Relaxed structures from a DFT study of these cases:
- the reaction Cu* + Htfac(g) → Cu(tfac)* + 0.5 H2(g) (tfac = trifluoroacetylacetonate) at the added Cu atom (originally bonded to 3 Cu) on Cu(111) with an adatom
- the reaction Cu(tfac)* → Cu(tfac)(g) (tfac = trifluoroacetylacetonate) at the added Cu atom (originally bonded to 3 Cu) on Cu(111) with an adatom
- the reaction Cu* + Htfac(g) → Cu(tfac)(g) + 0.5 H2(g) (tfac = trifluoroacetylacetonate) at the added Cu atom (originally bonded to 3 Cu) on Cu(111) with an adatom
- the etch reaction Cu(s) + Htfac(g) → Cu(tfac)(g) + 0.5 H2(g) (tfac = trifluoroacetylacetonate) of bulk Cu (Fm-3m)
- the added Cu atom (originally bonded to 3 Cu) carrying 1 tfac (tfac = trifluoroacetylacetonate) on Cu(111) with an adatom

They can include metastable forms and reference structures, such as a clean host or a free molecule. Learned potentials proposed many of the starting structures, and made any amorphous part.

A slab (C5Cu76F3H4O2), relaxed in r2SCAN+rVV10 with the first 25 atoms held:
90
Lattice="12.5875 0 0 6.2938 10.9011 0 0 0 25" pbc="T T F"
Cu 1.259 0.727 6
Cu 3.776 0.727 6
Cu 6.294 0.727 6
Cu 8.811 0.727 6
Cu 11.329 0.727 6
Cu 2.518 2.907 6
Cu 5.035 2.907 6
Cu 7.553 2.907 6
Cu 10.07 2.907 6
Cu 12.588 2.907 6
Cu 3.776 5.087 6
Cu 6.294 5.087 6
Cu 8.811 5.087 6
Cu 11.329 5.087 6
Cu 13.846 5.087 6
Cu 5.035 7.267 6
Cu 7.553 7.267 6
Cu 10.07 7.267 6
Cu 12.588 7.267 6
Cu 15.105 7.267 6
Cu 6.294 9.448 6
Cu 8.811 9.448 6
Cu 11.329 9.448 6
Cu 13.846 9.448 6
Cu 16.364 9.448 6
Cu 2.521 1.456 8.03
Cu 5.039 1.456 8.032
Cu 7.553 1.455 8.039
Cu 10.067 1.457 8.039
Cu 12.591 1.452 8.031
Cu 3.78 3.636 8.032
Cu 6.303 3.639 8.048
Cu 8.801 3.631 8.016
Cu 11.334 3.629 8.017
Cu 13.851 3.635 8.028
Cu 5.036 5.814 8.039
Cu 7.545 5.806 8.016
Cu 10.084 5.821 8.033
Cu 15.101 5.815 8.034
Cu 6.295 7.99 8.038
Cu 8.809 8.001 8.016
Cu 13.844 7.993 8.037
Cu 16.364 7.993 8.032
Cu 7.552 10.178 8.03
Cu 10.074 10.178 8.028
Cu 12.587 10.171 8.034
Cu 15.105 10.175 8.032
Cu 17.622 10.174 8.034
Cu 12.57 5.821 8.074
Cu 11.326 7.975 8.074
Cu 10.081 4.318 9.998
Cu 8.781 6.573 9.997
Cu -0.001 0 10.068
Cu 2.517 0.008 10.066
Cu 5.037 0.007 10.064
Cu 7.554 0.003 10.067
Cu 10.07 0 10.069
Cu 1.266 2.176 10.067
Cu 3.78 2.183 10.065
Cu 6.295 2.182 10.07
Cu 8.809 2.184 10.086
Cu 11.337 2.167 10.062
Cu 12.603 4.337 10.056
Cu 2.524 4.359 10.064
Cu 5.037 4.361 10.069
Cu 7.564 4.367 10.126
Cu 3.78 6.54 10.068
Cu 6.296 6.538 10.085
Cu 13.857 6.54 10.07
Cu 5.035 8.721 10.069
Cu 7.545 8.735 10.061
Cu 10.057 8.746 10.055
Cu 12.592 8.73 10.07
Cu 15.11 8.724 10.064
Cu 11.319 6.535 10.217
Cu 9.023 5.21 11.915
O 10.809 6.226 12.311
F 13.462 6.568 13.029
F 12.386 8.452 12.986
C 11.144 6.506 13.509
C 12.472 7.264 13.618
O 8.559 5.082 13.768
C 9.213 5.53 14.746
C 10.457 6.212 14.669
F 12.848 7.509 14.878
H 10.902 6.533 15.599
C 8.604 5.307 16.1
H 7.601 5.738 16.109
H 8.488 4.234 16.262
H 9.194 5.736 16.906

A slab (C5Cu76F3H4O2), relaxed in r2SCAN+rVV10 with the first 25 atoms held:
90
Lattice="12.5875 0 0 6.2938 10.9011 0 0 0 25" pbc="T T F"
Cu 1.259 0.727 6
Cu 3.776 0.727 6
Cu 6.294 0.727 6
Cu 8.811 0.727 6
Cu 11.329 0.727 6
Cu 2.518 2.907 6
Cu 5.035 2.907 6
Cu 7.553 2.907 6
Cu 10.07 2.907 6
Cu 12.588 2.907 6
Cu 3.776 5.087 6
Cu 6.294 5.087 6
Cu 8.811 5.087 6
Cu 11.329 5.087 6
Cu 13.846 5.087 6
Cu 5.035 7.267 6
Cu 7.553 7.267 6
Cu 10.07 7.267 6
Cu 12.588 7.267 6
Cu 15.105 7.267 6
Cu 6.294 9.448 6
Cu 8.811 9.448 6
Cu 11.329 9.448 6
Cu 13.846 9.448 6
Cu 16.364 9.448 6
Cu 7.545 1.446 8.012
Cu 2.515 1.454 8.031
Cu 5.038 1.457 8.039
Cu 3.779 3.633 8.033
Cu 6.303 3.636 8.047
Cu 8.806 3.636 8.006
Cu 13.85 3.633 8.031
Cu 5.037 5.813 8.034
Cu 7.556 5.804 8.047
Cu 10.073 5.825 8.012
Cu 12.586 5.814 8.029
Cu 15.106 5.814 8.033
Cu 6.295 7.992 8.033
Cu 8.81 7.991 8.039
Cu 11.329 8 8.03
Cu 13.846 7.995 8.033
Cu 16.364 7.994 8.033
Cu 7.551 10.177 8.031
Cu 10.069 10.175 8.03
Cu 12.583 10.172 8.03
Cu 15.105 10.176 8.03
Cu 17.625 10.172 8.031
Cu 10.086 1.46 8.055
Cu 12.567 1.465 8.076
Cu 11.332 3.617 8.054
Cu 8.768 2.164 9.999
Cu 10.064 4.406 9.997
Cu 2.518 -0.001 10.061
Cu 1.274 2.186 10.063
Cu 3.778 2.181 10.068
Cu 6.29 2.178 10.091
Cu 2.525 4.362 10.068
Cu 5.037 4.361 10.067
Cu 7.561 4.355 10.136
Cu 12.607 4.378 10.051
Cu 3.778 6.54 10.066
Cu 6.294 6.538 10.067
Cu 8.811 6.545 10.09
Cu 13.85 6.544 10.068
Cu 11.334 6.552 10.056
Cu 5.037 8.714 10.068
Cu 7.553 8.719 10.068
Cu 10.071 8.723 10.067
Cu 12.587 8.722 10.067
Cu 15.104 8.717 10.068
Cu 6.296 10.885 10.062
Cu 11.327 10.899 10.067
Cu 13.839 10.892 10.056
Cu 16.359 10.877 10.053
Cu 11.331 2.18 10.234
Cu 9.023 3.514 11.927
O 10.825 2.488 12.222
H 13.407 2.158 12.801
H 12.571 0.615 12.885
C 12.68 1.582 13.387
C 11.368 2.296 13.37
O 8.762 3.781 13.805
H 13.066 1.432 14.392
C 10.788 2.726 14.565
C 9.574 3.409 14.689
H 11.322 2.514 15.48
C 9.164 3.756 16.136
F 8.035 4.453 16.179
F 10.125 4.476 16.745
F 8.99 2.632 16.859

A slab (C5Cu76F3H4O2), relaxed in r2SCAN+rVV10 with the first 25 atoms held:
90
Lattice="12.5875 0 0 6.2938 10.9011 0 0 0 25" pbc="T T F"
Cu 1.259 0.727 6
Cu 3.776 0.727 6
Cu 6.294 0.727 6
Cu 8.811 0.727 6
Cu 11.329 0.727 6
Cu 2.518 2.907 6
Cu 5.035 2.907 6
Cu 7.553 2.907 6
Cu 10.07 2.907 6
Cu 12.588 2.907 6
Cu 3.776 5.087 6
Cu 6.294 5.087 6
Cu 8.811 5.087 6
Cu 11.329 5.087 6
Cu 13.846 5.087 6
Cu 5.035 7.267 6
Cu 7.553 7.267 6
Cu 10.07 7.267 6
Cu 12.588 7.267 6
Cu 15.105 7.267 6
Cu 6.294 9.448 6
Cu 8.811 9.448 6
Cu 11.329 9.448 6
Cu 13.846 9.448 6
Cu 16.364 9.448 6
Cu 2.508 1.455 8.032
Cu 5.032 1.456 8.032
Cu 7.555 1.458 8.039
Cu 10.068 1.455 8.04
Cu 12.581 1.454 8.034
Cu 3.769 3.634 8.03
Cu 6.293 3.631 8.027
Cu 8.818 3.634 8.032
Cu 13.838 3.634 8.033
Cu 5.042 5.815 8.044
Cu 7.544 5.806 8.006
Cu 10.087 5.802 8.005
Cu 12.591 5.811 8.036
Cu 15.106 5.813 8.03
Cu 8.801 8.019 8.025
Cu 11.33 7.99 8.031
Cu 13.849 7.993 8.031
Cu 16.37 7.992 8.028
Cu 10.069 10.188 8.026
Cu 12.588 10.175 8.034
Cu 15.107 10.174 8.032
Cu 17.623 10.173 8.032
Cu 11.312 3.64 8.06
Cu 6.318 7.991 8.092
Cu 7.548 10.158 8.076
Cu 8.843 6.57 9.927
Cu 10.09 8.746 10.025
Cu 2.521 0.016 10.07
Cu 5.04 0.005 10.064
Cu 10.068 0.001 10.068
Cu 12.573 0.011 10.069
Cu 3.767 2.18 10.066
Cu 6.284 2.167 10.067
Cu 8.809 2.181 10.088
Cu 11.316 2.19 10.077
Cu 13.835 2.184 10.066
Cu 5.015 4.341 10.064
Cu 7.533 4.316 10.051
Cu 12.574 4.364 10.075
Cu 15.093 4.361 10.066
Cu 3.775 6.536 10.057
Cu 6.31 6.493 10.097
Cu 11.334 6.541 10.068
Cu 13.848 6.539 10.069
Cu 12.595 8.722 10.066
Cu 15.107 8.719 10.063
Cu 17.615 8.724 10.057
Cu 13.849 10.899 10.069
Cu 10.024 4.386 10.171
Cu 7.566 8.727 10.262
Cu 8.435 5.457 11.924
O 6.706 6.241 12.692
C 7.657 8.427 12.68
C 6.582 7.484 12.84
O 9.466 6.866 12.929
H 17.645 9.009 12.896
H 7.42 9.462 12.895
H 4.457 7.325 13.007
C 8.981 8.017 12.971
F 11.199 8.872 13.161
F 9.602 10.337 13.157
C 5.254 8.011 13.294
C 9.936 9.09 13.536
H 5.269 8.086 14.386
F 9.894 9.053 14.879

A slab (C5Cu76F3H4O2), relaxed in r2SCAN+rVV10 with the first 25 atoms held:
90
Lattice="12.5875 0 0 6.2938 10.9011 0 0 0 25" pbc="T T F"
Cu 1.259 0.727 6
Cu 3.776 0.727 6
Cu 6.294 0.727 6
Cu 8.811 0.727 6
Cu 11.329 0.727 6
Cu 2.518 2.907 6
Cu 5.035 2.907 6
Cu 7.553 2.907 6
Cu 10.07 2.907 6
Cu 12.588 2.907 6
Cu 3.776 5.087 6
Cu 6.294 5.087 6
Cu 8.811 5.087 6
Cu 11.329 5.087 6
Cu 13.846 5.087 6
Cu 5.035 7.267 6
Cu 7.553 7.267 6
Cu 10.07 7.267 6
Cu 12.588 7.267 6
Cu 15.105 7.267 6
Cu 6.294 9.448 6
Cu 8.811 9.448 6
Cu 11.329 9.448 6
Cu 13.846 9.448 6
Cu 16.364 9.448 6
Cu 2.521 1.455 8.032
Cu 5.035 1.455 8.04
Cu 7.55 1.457 8.039
Cu 10.073 1.452 8.031
Cu 12.591 1.456 8.03
Cu 3.784 3.638 8.047
Cu 6.282 3.63 8.016
Cu 8.817 3.629 8.018
Cu 11.334 3.636 8.028
Cu 13.849 3.636 8.032
Cu 5.027 5.806 8.015
Cu 7.567 5.822 8.037
Cu 12.585 5.814 8.032
Cu 15.106 5.814 8.04
Cu 6.292 8.001 8.017
Cu 11.328 7.993 8.033
Cu 13.847 7.993 8.032
Cu 16.365 7.99 8.039
Cu 7.557 10.178 8.028
Cu 10.069 10.172 8.031
Cu 12.587 10.175 8.033
Cu 15.105 10.174 8.034
Cu 17.623 10.178 8.031
Cu 10.05 5.822 8.075
Cu 8.808 7.973 8.075
Cu 7.561 4.314 9.997
Cu 6.258 6.571 9.996
Cu 2.521 0.004 10.066
Cu 5.036 0.002 10.069
Cu 7.553 -0.001 10.069
Cu 10.07 0 10.068
Cu 12.588 0.008 10.067
Cu 1.262 2.182 10.065
Cu 3.777 2.181 10.07
Cu 6.291 2.183 10.087
Cu 8.82 2.166 10.062
Cu 11.336 2.177 10.067
Cu 10.088 4.337 10.055
Cu 2.519 4.36 10.07
Cu 5.043 4.365 10.124
Cu 12.593 4.361 10.066
Cu 3.777 6.537 10.088
Cu 11.344 6.542 10.064
Cu 13.849 6.54 10.069
Cu 7.541 8.748 10.055
Cu 10.079 8.733 10.064
Cu 12.592 8.723 10.064
Cu 15.105 8.721 10.069
Cu 17.615 8.735 10.062
Cu 8.812 6.54 10.232
Cu 6.492 5.204 11.913
O 8.29 6.233 12.226
H 10.84 6.642 12.865
H 9.976 8.17 12.865
C 8.788 6.488 13.38
C 10.087 7.224 13.407
O 6.187 4.997 13.787
H 10.439 7.422 14.417
C 8.173 6.106 14.578
C 6.963 5.416 14.686
H 8.675 6.367 15.496
C 6.442 5.093 16.097
F 6.251 3.774 16.229
F 5.264 5.701 16.301
F 7.274 5.484 17.075

A molecule (C5F3H5O2), relaxed in r2SCAN+rVV10:
15
C5F3H5O2
H 0.889 1.459 0.922
O 1.665 1.125 -0.388
C 0.952 0.191 -0.791
C 1.352 -0.434 -2.14
F 1.046 0.409 -3.14
F 2.664 -0.669 -2.185
F 0.714 -1.593 -2.376
C -0.194 -0.296 -0.121
C -0.566 0.302 1.065
C -1.748 -0.103 1.863
O 0.123 1.295 1.571
H -0.768 -1.114 -0.524
H -1.427 -0.399 2.864
H -2.416 0.752 1.984
H -2.285 -0.924 1.395

A molecule (C5CuF3H4O2), relaxed in r2SCAN+rVV10:
15
C5CuF3H4O2
Cu -0.375 -0.007 -2.576
O -1.086 1.338 -1.522
C -0.722 1.049 -0.331
C -1.242 2.088 0.675
F -0.776 3.307 0.364
F -2.582 2.142 0.634
F -0.888 1.833 1.945
C 0.038 -0.015 0.161
C 0.641 -1.108 -0.517
C 1.402 -2.116 0.293
O 0.609 -1.348 -1.774
H 0.192 -0.004 1.23
H 2.41 -2.213 -0.113
H 0.923 -3.091 0.186
H 1.456 -1.855 1.347
